Relaxed surfaces of Sc5ZrN4 (C2/m)

Miller indices refer to the conventional cell with roughly a = 14.0 Å, b = 3.2 Å, c = 6.5 Å, beta = 103.5°. A slab's termination, or an adsorbate's site, needn't be the most stable one. Unless it was free, the lattice is the bulk crystal's, which may come from another functional.

A (100) slab with N2Sc5Zr beyond the crystal's formula (N14Sc20Zr4), relaxed in r2SCAN:
38
Lattice="6.4272 0 0 0 6.4812 0 0 0 26.3595" pbc="T T F"
Sc 4.821 5.049 7.358
N 3.226 6.458 7.436
N 6.418 6.458 7.443
Sc 1.61 1.431 7.509
Sc 4.82 1.509 7.606
Sc 1.609 4.953 7.595
N 1.608 1.611 9.743
N 4.822 1.648 9.738
Sc 0.057 3.162 9.709
Sc 3.159 3.163 9.71
N 1.605 4.792 9.739
Zr 0.052 0.005 9.764
Zr 3.165 0.005 9.764
Sc 4.825 1.523 11.932
Sc 1.601 1.49 11.99
Sc 1.597 4.938 12.009
N 6.422 0.002 12.07
Sc 4.838 4.958 12.127
N 3.22 6.469 12.069
Sc 3.196 6.36 14.232
N 1.612 4.835 14.289
N 4.814 4.85 14.291
Sc 0.006 3.347 14.37
Sc 3.209 3.314 14.428
Sc 0.01 6.381 14.351
N 0.001 0.045 16.62
Sc 4.875 1.674 16.649
N 3.212 3.189 16.622
N 6.426 3.226 16.616
Zr 1.555 4.832 16.596
Zr 4.869 4.832 16.595
Sc 1.55 1.675 16.651
Sc 3.214 3.328 18.754
Sc 6.425 6.365 18.765
Sc 6.424 3.406 18.851
N 1.616 4.861 18.917
N 4.808 4.861 18.923
Sc 3.213 6.27 19.002

A (100) slab with N2Sc5Zr beyond the crystal's formula (N14Sc20Zr4), relaxed in r2SCAN:
38
Lattice="3.2136 0 0 0 12.9624 0 0 0 26.3595" pbc="T T F"
Sc 1.607 1.465 7.635
Sc 1.607 11.477 7.626
N 0 12.952 7.555
Sc 1.607 4.829 7.664
Sc 1.607 8.113 7.667
Zr 0 6.474 9.707
N 1.607 1.6 9.809
Sc 0 3.233 9.787
N 1.607 4.792 9.786
N 1.607 8.148 9.793
Sc 0 9.732 9.783
N 1.607 11.331 9.802
Zr 0 12.945 9.844
Sc 1.607 1.505 12.023
Sc 1.607 4.967 12.009
N 0 6.491 12.038
Sc 1.607 7.99 11.958
N 0 0 12.112
Sc 1.607 11.429 12.093
N 1.607 4.837 14.248
Sc 0 3.333 14.337
Sc 0 6.37 14.266
N 1.607 11.309 14.321
Sc 0 9.81 14.402
Sc 0 12.833 14.351
Zr 1.607 4.855 16.515
N 0 0.045 16.574
Sc 1.607 1.604 16.573
N 0 3.237 16.551
N 0 6.469 16.558
Sc 1.607 8.068 16.577
N 0 9.652 16.566
Zr 1.607 11.326 16.652
Sc 0 0.008 18.696
Sc 0 3.372 18.725
Sc 0 6.322 18.733
Sc 0 9.687 18.693
N 1.607 4.848 18.805

A (100) slab with N2Sc5Zr beyond the crystal's formula (N6Sc10Zr2), relaxed in r2SCAN:
18
Lattice="3.2136 0 0 0 6.4812 0 0 0 26.3101" pbc="T T F"
Sc 0 0.008 7.663
Sc 0 3.224 7.667
Zr 1.607 1.614 9.737
N 0 3.269 9.795
Sc 1.607 4.871 9.782
N 0 6.441 9.791
Sc 0 0.106 12.023
N 1.607 1.63 12.048
Sc 0 3.13 11.962
Sc 1.607 1.5 14.287
Sc 1.607 4.957 14.348
N 0 6.458 14.262
N 1.607 1.646 16.519
Sc 0 3.217 16.528
N 1.607 4.818 16.515
Zr 0 6.473 16.573
Sc 1.607 1.598 18.647
Sc 1.607 4.863 18.643

A (100) slab with N2Sc4 beyond the crystal's formula (N6Sc9Zr), relaxed in r2SCAN:
16
Lattice="3.2136 0 0 0 6.4812 0 0 0 24.1509" pbc="T T F"
Sc 0 0.114 7.647
N 1.607 1.642 7.58
Sc 0 3.08 7.554
Sc 1.607 1.528 9.844
N 0 6.47 9.779
Sc 1.607 4.964 9.855
N 1.607 1.635 12.095
Sc 0 3.231 12.075
N 1.607 4.827 12.056
Zr 0 6.472 12.075
Sc 1.607 1.498 14.296
Sc 1.607 4.934 14.307
N 0 6.473 14.372
Sc 0 6.349 16.504
Sc 0 3.382 16.597
N 1.607 4.82 16.571

A (100) slab with N2Sc10Zr2 beyond the crystal's formula (N10Sc20Zr4), relaxed in r2SCAN:
34
Lattice="6.4272 0 0 0 6.4812 0 0 0 26.3101" pbc="T T F"
Sc 3.213 0.074 7.357
Sc 0.003 3.165 7.573
Sc 3.215 3.23 7.654
Sc 0.004 6.43 7.654
Zr 1.582 1.616 9.691
Zr 4.85 1.618 9.687
Sc 1.555 4.796 9.692
Sc 4.873 4.796 9.688
N 0.002 3.225 9.764
N 3.215 3.281 9.755
N 6.426 6.41 9.758
Sc 3.223 3.135 11.905
Sc 6.42 3.113 11.943
Sc 6.413 0.08 11.981
N 1.609 1.607 12.034
N 4.818 1.618 12.032
Sc 3.233 0.089 12.116
Sc 1.587 1.517 14.194
N 3.211 -0.001 14.276
Sc 4.835 1.526 14.329
N 0.003 6.47 14.278
Sc 1.598 4.952 14.405
Sc 4.828 4.975 14.367
N 4.818 4.862 16.546
N 4.821 1.678 16.552
Sc 3.265 3.291 16.618
Sc 6.375 3.292 16.622
N 1.605 4.806 16.555
Zr 3.239 6.471 16.619
Zr 6.397 6.47 16.623
Sc 4.817 1.657 18.656
Sc 1.605 4.857 18.656
Sc 4.817 4.922 18.737
Sc 1.607 1.532 18.953
